Relaxed crystal structures

RbInO (C2/m), relaxed in vdW-DF3-opt2:
{"group": "C2/m", "cell": {"a": 13.539, "b": 3.555, "c": 6.396, "beta": 106.56}, "sites": [["Rb", "4i", 0.1182, 0, 0.3404], ["In", "4i", 0.3512, 0, 0.1457], ["O", "4i", 0.2489, 0, 0.803]]}

LaOCl (P4/nmm), relaxed in vdW-DF3-opt2:
{"group": "P4/nmm", "origin": 1, "cell": {"a": 4.09, "c": 6.888}, "sites": [["La", "2c", 0, 0.5, 0.1765], ["O", "2a", 0, 0, 0], ["Cl", "2c", 0, 0.5, 0.631]]}

LaCO (C2/m), relaxed in vdW-DF3-opt2:
{"group": "C2/m", "cell": {"a": 6.992, "b": 4.015, "c": 7.303, "beta": 95.2}, "sites": [["La", "4i", 0.3515, 0, 0.2092], ["O", "4i", 0.3211, 0, 0.8789], ["C", "4i", 0.0454, 0, 0.4294]]}

KAgO (Cmme), relaxed in vdW-DF3-opt2:
{"group": "Cmme", "cell": {"a": 7.175, "b": 6.028, "c": 5.51}, "sites": [["K", "4b", 0.25, 0, 0.5], ["Ag", "4c", 0, 0, 0], ["O", "4g", 0, 0.25, 0.2588]]}

KPdO (Cmme), relaxed in vdW-DF3-opt2:
{"group": "Cmme", "cell": {"a": 6.306, "b": 5.801, "c": 5.701}, "sites": [["K", "4b", 0.25, 0, 0.5], ["Pd", "4c", 0, 0, 0], ["O", "4g", 0, 0.25, 0.242]]}

LiLaO (P4/nmm), relaxed in vdW-DF3-opt2:
{"group": "P4/nmm", "origin": 1, "cell": {"a": 3.621, "c": 7.931}, "sites": [["La", "2c", 0, 0.5, 0.1553], ["O", "2c", 0, 0.5, 0.8388], ["Li", "2c", 0, 0.5, 0.5967]]}

NaBaO (P4/nmm), relaxed in r2SCAN:
{"group": "P4/nmm", "origin": 1, "cell": {"a": 3.956, "c": 9.547}, "sites": [["Ba", "2c", 0, 0.5, 0.1408], ["O", "2c", 0, 0.5, 0.8712], ["Na", "2c", 0, 0.5, 0.6117]]}

LaBeO (Cmcm), relaxed in vdW-DF3-opt2:
{"group": "Cmcm", "cell": {"a": 3.596, "b": 13.289, "c": 3.793}, "sites": [["La", "4c", 0, 0.3529, 0.25], ["O", "4c", 0, 0.1606, 0.25], ["Be", "4c", 0, 0.0409, 0.25]]}

LaMgO (P4/nmm), relaxed in vdW-DF3-opt2:
{"group": "P4/nmm", "origin": 1, "cell": {"a": 3.617, "c": 8.682}, "sites": [["La", "2c", 0, 0.5, 0.1411], ["O", "2c", 0, 0.5, 0.8435], ["Mg", "2c", 0, 0.5, 0.5933]]}

NaSbO (P21/m), relaxed in r2SCAN:
{"group": "P2_1/m", "cell": {"a": 4.464, "b": 4.377, "c": 5.74, "beta": 89.24}, "sites": [["Na", "2e", 0.7561, 0.25, 0.0047], ["O", "2e", 0.252, 0.25, 0.1434], ["Sb", "2e", 0.2753, 0.25, 0.4839]]}

KSbO (P21/m), relaxed in vdW-DF3-opt2:
{"group": "P2_1/m", "cell": {"a": 5.173, "b": 4.526, "c": 6.171, "beta": 92.23}, "sites": [["K", "2e", 0.7592, 0.25, 0.0476], ["O", "2e", 0.2607, 0.25, 0.1651], ["Sb", "2e", 0.3059, 0.25, 0.481]]}

ScNbO (P4/nmm), relaxed in r2SCAN:
{"group": "P4/nmm", "origin": 1, "cell": {"a": 3.266, "c": 7.794}, "sites": [["Sc", "2c", 0, 0.5, 0.157], ["O", "2c", 0, 0.5, 0.8776], ["Nb", "2c", 0, 0.5, 0.584]]}

LiScO (P4/nmm), relaxed in vdW-DF3-opt2:
{"group": "P4/nmm", "origin": 1, "cell": {"a": 3.109, "c": 7.928}, "sites": [["Sc", "2c", 0, 0.5, 0.1411], ["O", "2c", 0, 0.5, 0.8633], ["Li", "2c", 0, 0.5, 0.6029]]}

LaOF (R-3m), relaxed in vdW-DF3-opt2:
{"group": "R-3m", "cell": {"a": 4.034, "c": 20.162}, "sites": [["La", "6c", 0, 0, 0.2419], ["O", "6c", 0, 0, 0.1229], ["F", "6c", 0, 0, 0.3707]]}
